Relaxed crystal structures

Ca8La8MnFe8Sn7O48 (P1), relaxed in r2SCAN+U:
{"group": "P1", "cell": {"a": 9.687, "b": 9.693, "c": 11.074, "alpha": 90.13, "beta": 90.11, "gamma": 71.09}, "sites": [["Ca", "1a", 0.8997, 0.1002, 0.0005], ["Ca", "1a", 0.3954, 0.5957, 0.0048], ["Ca", "1a", 0.341, 0.149, 0.7549], ["Ca", "1a", 0.8496, 0.6355, 0.7564], ["Ca", "1a", 0.3952, 0.5955, 0.5048], ["Ca", "1a", 0.8976, 0.099, 0.5132], ["Ca", "1a", 0.8494, 0.644, 0.2567], ["Ca", "1a", 0.3478, 0.147, 0.2569], ["La", "1a", 0.1026, 0.3848, 0.0071], ["La", "1a", 0.0986, 0.3845, 0.5245], ["La", "1a", 0.6518, 0.3455, 0.7684], ["La", "1a", 0.6418, 0.3493, 0.2651], ["La", "1a", 0.6042, 0.8901, 0.5175], ["La", "1a", 0.6036, 0.89, 0.0168], ["La", "1a", 0.1403, 0.8517, 0.2662], ["La", "1a", 0.1365, 0.8628, 0.7659], ["Fe", "1a", 0.7488, -0.0063, 0.7636], ["Fe", "1a", 0.2477, 0.4991, 0.7604], ["Fe", "1a", 0.2474, -0.0046, 0.5129], ["Fe", "1a", 0.7462, 0.4944, 0.5122], ["Fe", "1a", 0.2453, 0.4949, 0.2622], ["Fe", "1a", 0.7493, -0.0045, 0.2623], ["Fe", "1a", 0.748, 0.4971, 0.0119], ["Fe", "1a", 0.2479, -0.0025, 0.0123], ["Mn", "1a", 0.9979, 0.2437, 0.7625], ["Sn", "1a", 0.9972, 0.2454, 0.2624], ["Sn", "1a", 0.4968, 0.2456, 0.5128], ["Sn", "1a", 0.4957, 0.2452, 0.011], ["Sn", "1a", 0.4964, 0.7448, 0.2622], ["Sn", "1a", 0.4959, 0.7448, 0.7619], ["Sn", "1a", 0.9973, 0.7441, 0.0122], ["Sn", "1a", 0.9974, 0.7436, 0.5122], ["O", "1a", 0.1279, 0.1625, 0.1163], ["O", "1a", 0.1188, 0.1583, 0.6246], ["O", "1a", 0.4115, 0.3733, 0.8633], ["O", "1a", 0.4157, 0.3732, 0.3644], ["O", "1a", 0.3688, 0.8246, 0.4118], ["O", "1a", 0.8669, 0.3238, 0.4107], ["O", "1a", 0.5794, 0.1188, 0.6625], ["O", "1a", 0.0735, 0.6167, 0.6614], ["O", "1a", 0.3266, 0.3685, 0.1164], ["O", "1a", 0.3267, 0.3694, 0.6169], ["O", "1a", 0.1193, 0.0776, 0.3703], ["O", "1a", 0.1175, 0.0903, 0.8666], ["O", "1a", 0.3583, 0.6321, 0.2137], ["O", "1a", 0.3538, 0.6367, 0.7128], ["O", "1a", 0.3812, 0.1084, 0.4677], ["O", "1a", 0.3827, 0.1074, 0.9628], ["O", "1a", 0.1271, 0.3562, 0.7942], ["O", "1a", 0.6405, 0.8543, 0.8042], ["O", "1a", 0.6085, 0.3862, 0.5562], ["O", "1a", 0.1092, 0.8856, 0.5536], ["O", "1a", 0.1693, 0.6187, 0.909], ["O", "1a", 0.6712, 0.1207, 0.9099], ["O", "1a", 0.8765, 0.4032, 0.6614], ["O", "1a", 0.3747, 0.9196, 0.6592], ["O", "1a", 0.6296, 0.6605, 0.6173], ["O", "1a", 0.6268, 0.6618, 0.1153], ["O", "1a", 0.9143, 0.8713, 0.3646], ["O", "1a", 0.9147, 0.8746, 0.8665], ["O", "1a", 0.8769, 0.3257, 0.9025], ["O", "1a", 0.3666, 0.8262, 0.9101], ["O", "1a", 0.0757, 0.6181, 0.1617], ["O", "1a", 0.5756, 0.1179, 0.1611], ["O", "1a", 0.8299, 0.8737, 0.6167], ["O", "1a", 0.8281, 0.8665, 0.1182], ["O", "1a", 0.6196, 0.5761, 0.8675], ["O", "1a", 0.6197, 0.5752, 0.3679], ["O", "1a", 0.8714, 0.1296, 0.725], ["O", "1a", 0.8605, 0.1303, 0.2126], ["O", "1a", 0.8832, 0.6065, 0.9641], ["O", "1a", 0.8821, 0.6054, 0.4678], ["O", "1a", 0.6376, 0.8563, 0.3051], ["O", "1a", 0.137, 0.3569, 0.3086], ["O", "1a", 0.1086, 0.8879, 0.0515], ["O", "1a", 0.6112, 0.3844, 0.0507], ["O", "1a", 0.6708, 0.1209, 0.4101], ["O", "1a", 0.1703, 0.6225, 0.4087], ["O", "1a", 0.3738, 0.9193, 0.1589], ["O", "1a", 0.8742, 0.4167, 0.1567]]}

Ca8La8Fe8Sn7AsO48 (P1), relaxed in r2SCAN+U:
{"group": "P1", "cell": {"a": 9.685, "b": 9.715, "c": 11.089, "alpha": 90.08, "beta": 90.18, "gamma": 71.33}, "sites": [["Ca", "1a", 0.8997, 0.1002, 0.0005], ["Ca", "1a", 0.3915, 0.597, 0.0039], ["Ca", "1a", 0.339, 0.1496, 0.7518], ["Ca", "1a", 0.848, 0.6383, 0.754], ["Ca", "1a", 0.3929, 0.5943, 0.5004], ["Ca", "1a", 0.8958, 0.0974, 0.5065], ["Ca", "1a", 0.8479, 0.6453, 0.2544], ["Ca", "1a", 0.3412, 0.1478, 0.2529], ["La", "1a", 0.1008, 0.3856, 0.0082], ["La", "1a", 0.098, 0.3893, 0.518], ["La", "1a", 0.6443, 0.3484, 0.7658], ["La", "1a", 0.637, 0.3488, 0.2608], ["La", "1a", 0.6012, 0.8931, 0.5163], ["La", "1a", 0.5902, 0.8939, 0.0149], ["La", "1a", 0.1398, 0.8545, 0.2601], ["La", "1a", 0.1416, 0.8566, 0.7679], ["Fe", "1a", 0.7458, -0.0064, 0.7627], ["Fe", "1a", 0.2467, 0.5009, 0.7567], ["Fe", "1a", 0.2463, -0.0077, 0.5097], ["Fe", "1a", 0.7424, 0.4961, 0.5069], ["Fe", "1a", 0.2425, 0.4974, 0.2595], ["Fe", "1a", 0.7461, -0.0053, 0.2589], ["Fe", "1a", 0.7427, 0.503, 0.0108], ["Fe", "1a", 0.2443, -0.0011, 0.0083], ["As", "1a", 0.9935, 0.2451, 0.7572], ["Sn", "1a", 0.9921, 0.2479, 0.2605], ["Sn", "1a", 0.4943, 0.246, 0.5103], ["Sn", "1a", 0.4935, 0.246, 0.0076], ["Sn", "1a", 0.4948, 0.7459, 0.2619], ["Sn", "1a", 0.4966, 0.7431, 0.7581], ["Sn", "1a", 0.9917, 0.7455, 0.009], ["Sn", "1a", 0.9953, 0.7467, 0.51], ["O", "1a", 0.1175, 0.1707, 0.1156], ["O", "1a", 0.1081, 0.1689, 0.6223], ["O", "1a", 0.4064, 0.3756, 0.861], ["O", "1a", 0.4117, 0.3751, 0.3635], ["O", "1a", 0.3685, 0.8233, 0.4132], ["O", "1a", 0.8635, 0.3257, 0.4087], ["O", "1a", 0.5773, 0.1201, 0.6602], ["O", "1a", 0.0725, 0.6177, 0.6584], ["O", "1a", 0.3261, 0.3706, 0.1146], ["O", "1a", 0.3245, 0.3683, 0.6157], ["O", "1a", 0.1156, 0.079, 0.369], ["O", "1a", 0.1061, 0.0963, 0.8496], ["O", "1a", 0.356, 0.6326, 0.2132], ["O", "1a", 0.3564, 0.632, 0.7074], ["O", "1a", 0.3765, 0.1101, 0.4661], ["O", "1a", 0.3801, 0.1119, 0.9577], ["O", "1a", 0.1193, 0.352, 0.7922], ["O", "1a", 0.639, 0.8554, 0.8016], ["O", "1a", 0.6062, 0.3874, 0.5535], ["O", "1a", 0.1075, 0.8873, 0.5547], ["O", "1a", 0.1656, 0.6202, 0.9046], ["O", "1a", 0.6703, 0.1234, 0.9059], ["O", "1a", 0.8788, 0.4031, 0.6643], ["O", "1a", 0.3717, 0.9205, 0.6574], ["O", "1a", 0.6307, 0.6608, 0.6142], ["O", "1a", 0.6216, 0.6633, 0.1122], ["O", "1a", 0.9142, 0.8741, 0.3619], ["O", "1a", 0.913, 0.8757, 0.8614], ["O", "1a", 0.8793, 0.3197, 0.8933], ["O", "1a", 0.3708, 0.8171, 0.9044], ["O", "1a", 0.0732, 0.6186, 0.158], ["O", "1a", 0.5715, 0.1188, 0.1584], ["O", "1a", 0.8275, 0.8772, 0.6134], ["O", "1a", 0.8211, 0.8659, 0.1145], ["O", "1a", 0.6236, 0.5741, 0.8624], ["O", "1a", 0.6171, 0.5741, 0.3646], ["O", "1a", 0.8684, 0.1409, 0.7159], ["O", "1a", 0.8549, 0.132, 0.2114], ["O", "1a", 0.8827, 0.6042, 0.9608], ["O", "1a", 0.8807, 0.6061, 0.4664], ["O", "1a", 0.6398, 0.8534, 0.3061], ["O", "1a", 0.1324, 0.3608, 0.3053], ["O", "1a", 0.102, 0.8874, 0.0483], ["O", "1a", 0.6095, 0.3851, 0.046], ["O", "1a", 0.6664, 0.1215, 0.4071], ["O", "1a", 0.1667, 0.6239, 0.4065], ["O", "1a", 0.3728, 0.919, 0.1654], ["O", "1a", 0.8675, 0.4195, 0.1543]]}

Ca8La8Fe8Sn7RuO48 (P1), relaxed in r2SCAN+U:
{"group": "P1", "cell": {"a": 9.706, "b": 9.719, "c": 11.081, "alpha": 90.17, "beta": 89.97, "gamma": 71.1}, "sites": [["Ca", "1a", 0.8997, 0.1002, 0.0005], ["Ca", "1a", 0.396, 0.5993, 0.0025], ["Ca", "1a", 0.3429, 0.1517, 0.7544], ["Ca", "1a", 0.8476, 0.6463, 0.7537], ["Ca", "1a", 0.3949, 0.5997, 0.503], ["Ca", "1a", 0.8951, 0.1018, 0.5062], ["Ca", "1a", 0.8474, 0.6487, 0.2537], ["Ca", "1a", 0.3474, 0.151, 0.254], ["La", "1a", 0.1032, 0.3908, 0.0097], ["La", "1a", 0.0973, 0.3939, 0.5187], ["La", "1a", 0.649, 0.3512, 0.7629], ["La", "1a", 0.6411, 0.3538, 0.2635], ["La", "1a", 0.6018, 0.895, 0.5151], ["La", "1a", 0.6024, 0.8952, 0.0142], ["La", "1a", 0.1401, 0.8558, 0.2637], ["La", "1a", 0.138, 0.8604, 0.7645], ["Fe", "1a", 0.7476, -0.0007, 0.7602], ["Fe", "1a", 0.2472, 0.5013, 0.7592], ["Fe", "1a", 0.2468, -0.0015, 0.5098], ["Fe", "1a", 0.7452, 0.5004, 0.5095], ["Fe", "1a", 0.2457, 0.4998, 0.2598], ["Fe", "1a", 0.7477, -0.0002, 0.2597], ["Fe", "1a", 0.7466, 0.5026, 0.0099], ["Fe", "1a", 0.2477, 0.0006, 0.0097], ["Ru", "1a", 0.9968, 0.2485, 0.7598], ["Sn", "1a", 0.9962, 0.2494, 0.2599], ["Sn", "1a", 0.4945, 0.2496, 0.5101], ["Sn", "1a", 0.4969, 0.2497, 0.0085], ["Sn", "1a", 0.4956, 0.7493, 0.2596], ["Sn", "1a", 0.4954, 0.7489, 0.7597], ["Sn", "1a", 0.9967, 0.7477, 0.01], ["Sn", "1a", 0.9958, 0.7492, 0.5096], ["O", "1a", 0.1262, 0.1662, 0.1133], ["O", "1a", 0.118, 0.1666, 0.6195], ["O", "1a", 0.4145, 0.3782, 0.8613], ["O", "1a", 0.4136, 0.3772, 0.3619], ["O", "1a", 0.3675, 0.8285, 0.4095], ["O", "1a", 0.8668, 0.3285, 0.4086], ["O", "1a", 0.5753, 0.1224, 0.6593], ["O", "1a", 0.0738, 0.622, 0.6586], ["O", "1a", 0.3277, 0.3734, 0.1143], ["O", "1a", 0.3248, 0.3738, 0.6143], ["O", "1a", 0.1184, 0.0817, 0.3675], ["O", "1a", 0.1197, 0.0838, 0.8659], ["O", "1a", 0.3575, 0.6365, 0.2116], ["O", "1a", 0.3552, 0.6388, 0.7114], ["O", "1a", 0.3798, 0.1121, 0.4642], ["O", "1a", 0.3837, 0.1114, 0.9618], ["O", "1a", 0.1352, 0.3612, 0.7993], ["O", "1a", 0.6375, 0.86, 0.8016], ["O", "1a", 0.6063, 0.3908, 0.5517], ["O", "1a", 0.1068, 0.8916, 0.552], ["O", "1a", 0.1697, 0.6244, 0.9068], ["O", "1a", 0.6716, 0.1254, 0.9071], ["O", "1a", 0.8735, 0.4184, 0.6564], ["O", "1a", 0.3714, 0.9239, 0.6573], ["O", "1a", 0.6256, 0.6664, 0.6129], ["O", "1a", 0.6258, 0.6669, 0.1122], ["O", "1a", 0.9132, 0.878, 0.3628], ["O", "1a", 0.9131, 0.8769, 0.8639], ["O", "1a", 0.8767, 0.3264, 0.9026], ["O", "1a", 0.3683, 0.8285, 0.9092], ["O", "1a", 0.0752, 0.6211, 0.1592], ["O", "1a", 0.5757, 0.1223, 0.1585], ["O", "1a", 0.8273, 0.875, 0.6146], ["O", "1a", 0.8277, 0.8711, 0.1159], ["O", "1a", 0.6218, 0.5795, 0.864], ["O", "1a", 0.619, 0.5802, 0.3644], ["O", "1a", 0.8613, 0.1336, 0.716], ["O", "1a", 0.8593, 0.1347, 0.2113], ["O", "1a", 0.8837, 0.6091, 0.9617], ["O", "1a", 0.8817, 0.6112, 0.4628], ["O", "1a", 0.6367, 0.8609, 0.3024], ["O", "1a", 0.1364, 0.3612, 0.3041], ["O", "1a", 0.108, 0.8903, 0.0509], ["O", "1a", 0.611, 0.3895, 0.0497], ["O", "1a", 0.6686, 0.1255, 0.407], ["O", "1a", 0.1692, 0.6266, 0.4065], ["O", "1a", 0.3731, 0.9233, 0.1573], ["O", "1a", 0.873, 0.4211, 0.1549]]}

Ca8La8Fe8Sn7RuO48 (P1), relaxed in HSEsol:
{"group": "P1", "cell": {"a": 9.596, "b": 9.613, "c": 10.972, "alpha": 90.15, "beta": 90.14, "gamma": 71.3}, "sites": [["Ca", "1a", 0.8997, 0.1002, 0.0005], ["Ca", "1a", 0.3951, 0.5988, 0.0026], ["Ca", "1a", 0.3419, 0.1493, 0.7515], ["Ca", "1a", 0.8476, 0.6436, 0.753], ["Ca", "1a", 0.3957, 0.599, 0.5011], ["Ca", "1a", 0.8988, 0.0985, 0.5048], ["Ca", "1a", 0.8482, 0.6472, 0.2533], ["Ca", "1a", 0.3472, 0.1488, 0.2536], ["La", "1a", 0.1001, 0.3906, 0.0089], ["La", "1a", 0.0958, 0.3902, 0.5205], ["La", "1a", 0.6497, 0.3505, 0.766], ["La", "1a", 0.6423, 0.3517, 0.2633], ["La", "1a", 0.6028, 0.8939, 0.514], ["La", "1a", 0.6014, 0.894, 0.0153], ["La", "1a", 0.1421, 0.8521, 0.264], ["La", "1a", 0.1397, 0.8601, 0.7634], ["Fe", "1a", 0.7474, -0.0034, 0.7608], ["Fe", "1a", 0.2495, 0.5016, 0.7572], ["Fe", "1a", 0.2471, -0.0011, 0.5095], ["Fe", "1a", 0.7453, 0.4985, 0.5101], ["Fe", "1a", 0.2459, 0.497, 0.2597], ["Fe", "1a", 0.7487, -0.0018, 0.2594], ["Fe", "1a", 0.7471, 0.4994, 0.0093], ["Fe", "1a", 0.2472, -0.0003, 0.0092], ["Ru", "1a", 0.9958, 0.2466, 0.7594], ["Sn", "1a", 0.997, 0.2477, 0.2597], ["Sn", "1a", 0.4959, 0.2485, 0.5101], ["Sn", "1a", 0.4952, 0.2484, 0.0081], ["Sn", "1a", 0.4966, 0.747, 0.2591], ["Sn", "1a", 0.4963, 0.7478, 0.7591], ["Sn", "1a", 0.9966, 0.7472, 0.009], ["Sn", "1a", 0.9966, 0.7467, 0.5093], ["O", "1a", 0.127, 0.1655, 0.113], ["O", "1a", 0.1224, 0.1608, 0.6142], ["O", "1a", 0.4114, 0.3771, 0.8606], ["O", "1a", 0.4146, 0.3767, 0.3621], ["O", "1a", 0.3686, 0.8273, 0.408], ["O", "1a", 0.8673, 0.3268, 0.4085], ["O", "1a", 0.5792, 0.1206, 0.6591], ["O", "1a", 0.0745, 0.6181, 0.6581], ["O", "1a", 0.3259, 0.3707, 0.1141], ["O", "1a", 0.3255, 0.3702, 0.6154], ["O", "1a", 0.12, 0.0786, 0.3653], ["O", "1a", 0.1209, 0.0846, 0.8648], ["O", "1a", 0.3577, 0.634, 0.2116], ["O", "1a", 0.355, 0.6376, 0.71], ["O", "1a", 0.3831, 0.1091, 0.4636], ["O", "1a", 0.3829, 0.1096, 0.9602], ["O", "1a", 0.1275, 0.3583, 0.7941], ["O", "1a", 0.6395, 0.8588, 0.8023], ["O", "1a", 0.6072, 0.3898, 0.5536], ["O", "1a", 0.1098, 0.8875, 0.5508], ["O", "1a", 0.1682, 0.6222, 0.9045], ["O", "1a", 0.6708, 0.1254, 0.9054], ["O", "1a", 0.8712, 0.4165, 0.6573], ["O", "1a", 0.3748, 0.921, 0.6557], ["O", "1a", 0.6271, 0.6656, 0.6131], ["O", "1a", 0.6266, 0.6649, 0.1122], ["O", "1a", 0.9135, 0.8766, 0.3626], ["O", "1a", 0.9144, 0.8789, 0.8632], ["O", "1a", 0.8718, 0.3275, 0.9066], ["O", "1a", 0.3674, 0.8279, 0.9075], ["O", "1a", 0.0761, 0.6189, 0.1576], ["O", "1a", 0.5761, 0.1201, 0.1574], ["O", "1a", 0.8295, 0.8749, 0.6152], ["O", "1a", 0.8283, 0.8703, 0.1153], ["O", "1a", 0.6191, 0.5792, 0.8647], ["O", "1a", 0.6196, 0.578, 0.365], ["O", "1a", 0.8692, 0.1331, 0.7168], ["O", "1a", 0.8588, 0.134, 0.2111], ["O", "1a", 0.883, 0.6088, 0.9613], ["O", "1a", 0.8809, 0.6098, 0.4635], ["O", "1a", 0.6378, 0.8597, 0.3012], ["O", "1a", 0.1372, 0.3595, 0.3051], ["O", "1a", 0.1097, 0.8886, 0.0501], ["O", "1a", 0.6086, 0.389, 0.0495], ["O", "1a", 0.6695, 0.1246, 0.4061], ["O", "1a", 0.169, 0.6253, 0.4049], ["O", "1a", 0.3737, 0.9208, 0.1554], ["O", "1a", 0.8734, 0.42, 0.1551]]}

Ca8La8Fe8RhSn7O48 (P1), relaxed in r2SCAN+U:
{"group": "P1", "cell": {"a": 9.695, "b": 9.715, "c": 11.084, "alpha": 90.19, "beta": 90.02, "gamma": 71.21}, "sites": [["Ca", "1a", 0.8997, 0.1002, 0.0005], ["Ca", "1a", 0.394, 0.6002, 0.0023], ["Ca", "1a", 0.3403, 0.1513, 0.7528], ["Ca", "1a", 0.8465, 0.6461, 0.7533], ["Ca", "1a", 0.394, 0.6007, 0.5019], ["Ca", "1a", 0.896, 0.1022, 0.5057], ["Ca", "1a", 0.8469, 0.649, 0.2538], ["Ca", "1a", 0.3462, 0.1515, 0.2539], ["La", "1a", 0.1013, 0.3901, 0.0085], ["La", "1a", 0.0944, 0.3931, 0.5208], ["La", "1a", 0.6502, 0.352, 0.764], ["La", "1a", 0.6402, 0.3539, 0.2632], ["La", "1a", 0.6019, 0.8952, 0.5144], ["La", "1a", 0.6012, 0.8958, 0.0147], ["La", "1a", 0.1393, 0.8558, 0.2638], ["La", "1a", 0.1362, 0.8632, 0.7635], ["Fe", "1a", 0.7462, -0.001, 0.7609], ["Fe", "1a", 0.2476, 0.5032, 0.758], ["Fe", "1a", 0.2463, -0.0005, 0.5097], ["Fe", "1a", 0.7438, 0.5008, 0.5097], ["Fe", "1a", 0.2443, 0.4997, 0.2599], ["Fe", "1a", 0.7471, 0.0003, 0.2596], ["Fe", "1a", 0.7453, 0.5034, 0.0101], ["Fe", "1a", 0.2468, 0.001, 0.0096], ["Rh", "1a", 0.9951, 0.2488, 0.7605], ["Sn", "1a", 0.9956, 0.2499, 0.26], ["Sn", "1a", 0.4939, 0.2503, 0.5103], ["Sn", "1a", 0.4952, 0.2504, 0.008], ["Sn", "1a", 0.4948, 0.7495, 0.2594], ["Sn", "1a", 0.4944, 0.7496, 0.7594], ["Sn", "1a", 0.9959, 0.7477, 0.0097], ["Sn", "1a", 0.9951, 0.7493, 0.5096], ["O", "1a", 0.1267, 0.1667, 0.1142], ["O", "1a", 0.12, 0.1655, 0.6171], ["O", "1a", 0.4122, 0.3793, 0.861], ["O", "1a", 0.4131, 0.3783, 0.3623], ["O", "1a", 0.367, 0.8292, 0.409], ["O", "1a", 0.8655, 0.3291, 0.4084], ["O", "1a", 0.5765, 0.1233, 0.6596], ["O", "1a", 0.073, 0.6218, 0.6584], ["O", "1a", 0.3257, 0.3728, 0.1142], ["O", "1a", 0.3236, 0.3726, 0.6151], ["O", "1a", 0.1177, 0.0816, 0.3669], ["O", "1a", 0.1196, 0.0835, 0.8665], ["O", "1a", 0.3567, 0.6365, 0.2113], ["O", "1a", 0.3536, 0.6399, 0.7103], ["O", "1a", 0.3807, 0.1115, 0.4639], ["O", "1a", 0.3826, 0.1118, 0.9608], ["O", "1a", 0.1311, 0.36, 0.7962], ["O", "1a", 0.6373, 0.8607, 0.8021], ["O", "1a", 0.6048, 0.392, 0.5527], ["O", "1a", 0.1066, 0.8915, 0.5513], ["O", "1a", 0.1679, 0.6234, 0.906], ["O", "1a", 0.6709, 0.1267, 0.9065], ["O", "1a", 0.8692, 0.4201, 0.6572], ["O", "1a", 0.3721, 0.9234, 0.6566], ["O", "1a", 0.625, 0.6675, 0.6131], ["O", "1a", 0.6257, 0.6673, 0.1126], ["O", "1a", 0.9121, 0.8788, 0.3632], ["O", "1a", 0.9123, 0.8783, 0.8643], ["O", "1a", 0.8735, 0.3267, 0.9053], ["O", "1a", 0.3673, 0.8291, 0.9087], ["O", "1a", 0.0743, 0.6211, 0.1587], ["O", "1a", 0.575, 0.1229, 0.1579], ["O", "1a", 0.8274, 0.8758, 0.6154], ["O", "1a", 0.8271, 0.8711, 0.1158], ["O", "1a", 0.6191, 0.5809, 0.8645], ["O", "1a", 0.6177, 0.5804, 0.3645], ["O", "1a", 0.8656, 0.1325, 0.7158], ["O", "1a", 0.8587, 0.1351, 0.2111], ["O", "1a", 0.8829, 0.609, 0.9612], ["O", "1a", 0.8795, 0.6124, 0.4633], ["O", "1a", 0.6361, 0.8614, 0.3019], ["O", "1a", 0.1355, 0.3617, 0.3054], ["O", "1a", 0.1081, 0.8899, 0.0508], ["O", "1a", 0.6089, 0.3907, 0.0495], ["O", "1a", 0.6679, 0.1264, 0.4068], ["O", "1a", 0.1678, 0.6277, 0.4058], ["O", "1a", 0.3726, 0.9233, 0.1566], ["O", "1a", 0.8722, 0.4215, 0.1549]]}

Ca8La8Fe8Sn7SbO48 (P1), relaxed in r2SCAN+U:
{"group": "P1", "cell": {"a": 9.741, "b": 9.737, "c": 11.104, "alpha": 90.3, "beta": 90.11, "gamma": 71.16}, "sites": [["Ca", "1a", 0.8997, 0.1002, 0.0005], ["Ca", "1a", 0.4003, 0.6031, 0.0015], ["Ca", "1a", 0.3546, 0.1524, 0.7523], ["Ca", "1a", 0.8509, 0.6608, 0.7525], ["Ca", "1a", 0.4004, 0.6046, 0.5012], ["Ca", "1a", 0.8991, 0.1023, 0.4994], ["Ca", "1a", 0.8505, 0.6538, 0.2516], ["Ca", "1a", 0.3509, 0.1537, 0.2511], ["La", "1a", 0.1056, 0.3981, 0.0157], ["La", "1a", 0.107, 0.3993, 0.5094], ["La", "1a", 0.6439, 0.3521, 0.7617], ["La", "1a", 0.6461, 0.3572, 0.2621], ["La", "1a", 0.6052, 0.9028, 0.5175], ["La", "1a", 0.607, 0.8992, 0.0111], ["La", "1a", 0.1455, 0.8596, 0.263], ["La", "1a", 0.1433, 0.8579, 0.7623], ["Fe", "1a", 0.7516, 0.0041, 0.7584], ["Fe", "1a", 0.2517, 0.505, 0.7572], ["Fe", "1a", 0.2522, 0.0028, 0.508], ["Fe", "1a", 0.7498, 0.5057, 0.5071], ["Fe", "1a", 0.2522, 0.5051, 0.2577], ["Fe", "1a", 0.7505, 0.003, 0.2583], ["Fe", "1a", 0.7486, 0.5066, 0.0076], ["Fe", "1a", 0.2522, 0.0026, 0.0096], ["Sb", "1a", 1.0015, 0.255, 0.7572], ["Sn", "1a", 0.9995, 0.2524, 0.2578], ["Sn", "1a", 0.4976, 0.2555, 0.5066], ["Sn", "1a", 0.5, 0.2528, 0.0086], ["Sn", "1a", 0.501, 0.7537, 0.2585], ["Sn", "1a", 0.4996, 0.7504, 0.7586], ["Sn", "1a", 1.0017, 0.7512, 0.0088], ["Sn", "1a", 1.0001, 0.7532, 0.5072], ["O", "1a", 0.1302, 0.1695, 0.1117], ["O", "1a", 0.1304, 0.1746, 0.6168], ["O", "1a", 0.4157, 0.3778, 0.8592], ["O", "1a", 0.4173, 0.384, 0.3604], ["O", "1a", 0.3717, 0.8326, 0.4069], ["O", "1a", 0.8723, 0.3323, 0.4075], ["O", "1a", 0.5724, 0.132, 0.6532], ["O", "1a", 0.0795, 0.6271, 0.6578], ["O", "1a", 0.3318, 0.3781, 0.1128], ["O", "1a", 0.3281, 0.382, 0.6113], ["O", "1a", 0.1215, 0.0859, 0.3655], ["O", "1a", 0.119, 0.0903, 0.8601], ["O", "1a", 0.3622, 0.6411, 0.2104], ["O", "1a", 0.3608, 0.6399, 0.7097], ["O", "1a", 0.382, 0.1184, 0.4594], ["O", "1a", 0.3856, 0.1144, 0.9615], ["O", "1a", 0.138, 0.3611, 0.8007], ["O", "1a", 0.6382, 0.8581, 0.8037], ["O", "1a", 0.6119, 0.396, 0.5497], ["O", "1a", 0.1123, 0.8955, 0.5496], ["O", "1a", 0.1754, 0.6234, 0.9069], ["O", "1a", 0.6726, 0.1309, 0.909], ["O", "1a", 0.8841, 0.425, 0.659], ["O", "1a", 0.3773, 0.9258, 0.6544], ["O", "1a", 0.6317, 0.67, 0.6113], ["O", "1a", 0.6303, 0.6717, 0.1112], ["O", "1a", 0.919, 0.8815, 0.3596], ["O", "1a", 0.9258, 0.8762, 0.864], ["O", "1a", 0.8771, 0.3289, 0.9022], ["O", "1a", 0.3671, 0.8324, 0.9061], ["O", "1a", 0.0792, 0.6253, 0.1578], ["O", "1a", 0.5783, 0.1266, 0.1587], ["O", "1a", 0.8333, 0.8777, 0.6092], ["O", "1a", 0.8314, 0.8759, 0.1135], ["O", "1a", 0.6194, 0.5789, 0.8641], ["O", "1a", 0.6244, 0.5838, 0.3624], ["O", "1a", 0.8712, 0.1485, 0.707], ["O", "1a", 0.8621, 0.1392, 0.2102], ["O", "1a", 0.8871, 0.6123, 0.9609], ["O", "1a", 0.8896, 0.6117, 0.4601], ["O", "1a", 0.6418, 0.8643, 0.3032], ["O", "1a", 0.1411, 0.3651, 0.2976], ["O", "1a", 0.113, 0.8945, 0.0513], ["O", "1a", 0.6121, 0.3946, 0.0505], ["O", "1a", 0.6722, 0.1306, 0.4043], ["O", "1a", 0.1738, 0.6295, 0.4052], ["O", "1a", 0.3775, 0.9265, 0.1556], ["O", "1a", 0.8771, 0.4248, 0.1536]]}
